Relaxed structures: Al0.75Ga0.25N/Al0.375Ga0.625N on AlN(0001)

Each layer is strained to the substrate's lattice, and an alloy is one quasirandom cell.

A superlattice of the two layers (Al26Ga22N48), relaxed in r2SCAN:
96
Lattice="6.204 0 0 -3.102 5.3728 0 0 0 30.5909" pbc="T T T"
N 1.582 4.497 0.604
N 0.002 1.752 0.662
N 3.099 1.788 0.687
N -1.583 4.5 0.654
Al 1.551 0.894 1.278
Al 4.652 0.89 1.259
Ga 0.003 3.586 1.268
Al 3.098 3.585 1.251
N 4.654 0.927 3.149
N 3.133 3.567 3.139
N 1.549 0.891 3.176
N -0.032 3.566 3.204
Al -0.001 1.786 3.779
Al 3.102 1.794 3.763
Al -1.559 4.477 3.789
Ga 1.558 4.477 3.807
N 3.102 1.833 5.65
N -0.002 1.829 5.663
N -1.555 4.438 5.684
N 1.552 4.44 5.75
Ga 1.553 0.898 6.318
Ga 4.649 0.907 6.334
Al -0.009 3.579 6.324
Al 3.108 3.577 6.326
N -0.004 3.579 8.223
N 3.105 3.575 8.218
N 1.554 0.898 8.266
N 4.649 0.9 8.279
Al 0.002 1.793 8.846
Al -1.554 4.474 8.833
Al 1.553 4.471 8.83
Al 3.1 1.796 8.859
N 0.004 1.751 10.724
N 3.099 1.792 10.749
N -1.586 4.497 10.716
N 1.586 4.493 10.72
Al 4.654 0.896 11.34
Al 3.105 3.582 11.346
Al 1.55 0.893 11.353
Ga -0.002 3.581 11.351
N 4.657 0.932 13.228
N 3.138 3.566 13.232
N 1.549 0.892 13.254
N -0.033 3.563 13.284
Al 3.104 1.791 13.845
Al 0 1.786 13.869
Al -1.554 4.479 13.871
Ga 1.556 4.48 13.88
N 3.107 1.793 15.729
N -0.002 1.828 15.76
N -1.518 4.455 15.762
N 1.521 4.459 15.816
Ga 1.554 0.896 16.408
Ga 4.653 0.901 16.435
Al -0.003 3.578 16.422
Ga 3.108 3.577 16.436
N 1.557 0.897 18.349
N 0.033 3.6 18.324
N 4.651 0.861 18.381
N 3.072 3.596 18.385
Ga 0.002 1.796 19.008
Ga 3.103 1.789 19.039
Ga -1.544 4.475 19.012
Al 1.547 4.475 19
N 1.582 4.497 20.9
N 0.003 1.753 20.954
N 3.101 1.788 20.998
N -1.58 4.499 20.963
Al 1.548 0.896 21.577
Al 4.658 0.888 21.56
Ga 0.007 3.582 21.572
Al 3.096 3.587 21.551
N 3.099 3.589 23.435
N 1.513 0.913 23.468
N 4.692 0.91 23.455
N 0.002 3.545 23.511
Al -0.002 1.787 24.125
Ga 3.105 1.792 24.105
Ga -1.555 4.478 24.136
Ga 1.554 4.481 24.138
N -0.004 1.831 26.024
N 3.105 1.793 26.049
N -1.52 4.456 26.087
N 1.519 4.459 26.082
Ga 1.544 0.901 26.701
Ga 4.658 0.898 26.716
Al 0.002 3.575 26.708
Ga 3.099 3.582 26.728
N 1.551 0.899 28.64
N 0.035 3.598 28.614
N 4.652 0.859 28.667
N 3.067 3.598 28.676
Ga -0.001 1.795 29.305
Ga 3.101 1.789 29.32
Ga -1.546 4.476 29.296
Al 1.545 4.475 29.293
